Relaxed surfaces of Te23Bi16 (P-3m1)

Miller indices refer to the conventional cell with roughly a = 4.4 Å, c = 80.8 Å. A slab's termination, or an adsorbate's site, needn't be the most stable one. Unless it was free, the lattice is the bulk crystal's, which may come from another functional.

A (0001) slab (16 Bi and 23 Te atoms), relaxed in r2SCAN+rVV10:
39
Lattice="4.4583 0 0 -2.2291 3.861 0 0 0 90.6512" pbc="T T F"
Te 2.229 1.287 7.205
Bi 0 0 8.868
Te 0 2.574 10.894
Bi 2.229 1.287 12.885
Te 0 0 14.573
Te 0 2.574 17.428
Bi 2.229 1.287 19.037
Te 0 0 21.151
Bi 0 2.574 22.971
Te 2.229 1.287 24.79
Bi 0 0 26.906
Te 0 2.574 28.515
Te 2.229 1.287 31.363
Bi 0 0 33.052
Te 0 2.574 35.039
Bi 2.229 1.287 37.066
Te 0 0 38.738
Te 0 2.574 41.635
Bi 2.229 1.287 43.316
Te 0 0 45.326
Bi 0 2.574 47.336
Te 2.229 1.287 49.016
Te 0 0 51.914
Bi 0 2.574 53.586
Te 2.229 1.287 55.612
Bi 0 0 57.599
Te 0 2.574 59.288
Te 2.229 1.287 62.137
Bi 0 0 63.746
Te 0 2.574 65.861
Bi 2.229 1.287 67.68
Te 0 0 69.501
Bi 0 2.574 71.615
Te 2.229 1.287 73.224
Te 0 0 76.078
Bi 0 2.574 77.766
Te 2.229 1.287 79.757
Bi 0 0 81.783
Te 0 2.574 83.446

A (0 1 -1 13) slab (64 Bi and 92 Te atoms), relaxed in r2SCAN+rVV10 with the first 78 atoms held:
156
Lattice="4.4583 0 0 -2.2291 93.6758 0 0 0 24.8701" pbc="T T F"
Te 2.229 7.632 10.535
Te 0 19.712 10.49
Te 2.229 60.489 10.526
Te 2.229 36.284 10.643
Te 0 48.408 10.571
Te 2.229 89.18 10.61
Bi 0 9.734 10.725
Te 2.229 12.133 10.727
Bi 0 14.502 10.748
Bi 2.229 21.761 10.714
Te 0 24.227 10.673
Bi 0 62.538 10.749
Te 2.229 65.003 10.709
Te 0 77.058 10.681
Te 0 0 10.805
Bi 2.229 2.387 10.814
Bi 2.229 26.45 10.787
Bi 0 38.398 10.826
Te 2.229 40.77 10.845
Bi 0 43.165 10.849
Bi 2.229 50.511 10.761
Te 0 52.906 10.765
Bi 2.229 55.278 10.784
Bi 0 67.226 10.823
Bi 0 91.289 10.796
Te 2.229 16.618 10.929
Te 0 28.673 10.901
Bi 2.229 31.138 10.861
Te 2.229 69.448 10.937
Bi 0 71.915 10.896
Bi 2.229 79.174 10.863
Te 0 81.543 10.883
Bi 2.229 83.942 10.885
Te 0 4.496 11.001
Te 2.229 45.268 11.039
Te 0 57.392 10.967
Te 0 33.187 11.085
Te 2.229 73.964 11.12
Te 0 86.044 11.075
Te 2.229 21.781 13.75
Te 0 9.7 13.795
Te 2.229 50.477 13.831
Te 0 62.558 13.786
Te 2.229 26.296 13.933
Te 0 38.353 13.903
Te 2.229 79.127 13.941
Te 0 91.249 13.87
Bi 2.229 11.803 13.985
Te 0 14.201 13.987
Bi 2.229 16.571 14.008
Bi 0 23.83 13.974
Bi 0 28.518 14.047
Bi 0 52.579 14.021
Te 2.229 54.975 14.025
Bi 0 57.346 14.044
Bi 2.229 64.607 14.009
Te 0 67.072 13.969
Te 2.229 2.069 14.065
Bi 0 4.456 14.074
Bi 0 33.206 14.121
Bi 2.229 40.467 14.086
Te 0 42.839 14.105
Bi 2.229 45.234 14.109
Bi 2.229 69.295 14.083
Bi 0 81.242 14.123
Te 2.229 83.612 14.143
Bi 0 86.011 14.145
Bi 2.229 93.357 14.056
Te 0 18.686 14.189
Te 2.229 30.741 14.161
Te 2.229 59.46 14.227
Te 0 71.517 14.197
Bi 2.229 73.984 14.156
Te 2.229 6.565 14.261
Te 2.229 35.256 14.345
Te 0 47.337 14.299
Te 2.229 88.113 14.335
Te 0 76.032 14.38
Te 2.229 17.642 7.281
Te 0 58.419 7.316
Te 0 5.545 7.361
Te 0 34.212 7.387
Te 2.229 46.321 7.395
Te 2.229 74.986 7.424
Te 0 87.091 7.434
Te 0 10.1 7.53
Bi 0 19.562 7.499
Te 2.229 22.172 7.469
Bi 2.229 60.338 7.535
Te 0 62.948 7.505
Bi 2.229 7.479 7.567
Bi 0 24.3 7.565
Bi 0 29 7.646
Te 0 38.737 7.638
Bi 0 48.256 7.603
Te 2.229 50.872 7.567
Bi 2.229 65.076 7.601
Bi 2.229 89.028 7.645
Te 0 91.645 7.6
Te 2.229 26.559 7.683
Bi 2.229 36.142 7.668
Te 0 67.334 7.719
Bi 2.229 69.776 7.682
Bi 0 76.916 7.706
Te 2.229 79.51 7.673
Bi 2.229 12.276 7.765
Te 0 14.519 7.803
Te 2.229 31.046 7.836
Bi 0 53.052 7.799
Te 2.229 55.29 7.838
Bi 0 0.15 7.852
Te 2.229 2.391 7.875
Bi 2.229 40.934 7.878
Te 0 43.159 7.903
Te 0 71.822 7.871
Bi 0 81.708 7.918
Te 2.229 83.933 7.94
Te 2.229 11.811 16.93
Bi 2.229 1.918 17.019
Bi 0 14.037 16.952
Te 0 23.923 16.999
Te 2.229 40.454 17.032
Te 0 52.585 16.967
Bi 2.229 54.81 16.992
Te 2.229 64.699 17.035
Te 2.229 93.353 16.995
Bi 0 42.693 17.071
Te 0 81.226 17.067
Bi 2.229 83.468 17.105
Bi 2.229 6.717 17.225
Te 2.229 16.234 17.197
Bi 0 18.829 17.164
Bi 2.229 25.968 17.188
Te 0 28.41 17.151
Te 0 57.008 17.233
Bi 2.229 59.603 17.202
Bi 0 66.744 17.224
Te 2.229 69.186 17.187
Te 0 4.1 17.27
Bi 2.229 30.668 17.269
Bi 2.229 35.407 17.335
Te 2.229 44.873 17.303
Bi 0 47.489 17.267
Bi 0 71.445 17.305
Te 0 85.644 17.34
Bi 2.229 88.265 17.303
Te 0 8.654 17.436
Te 2.229 20.759 17.446
Te 0 32.797 17.366
Te 2.229 73.572 17.401
Bi 0 76.183 17.371
Te 2.229 49.424 17.475
Te 0 61.532 17.483
Te 0 90.2 17.509
Te 0 37.326 17.554
Te 2.229 78.102 17.589
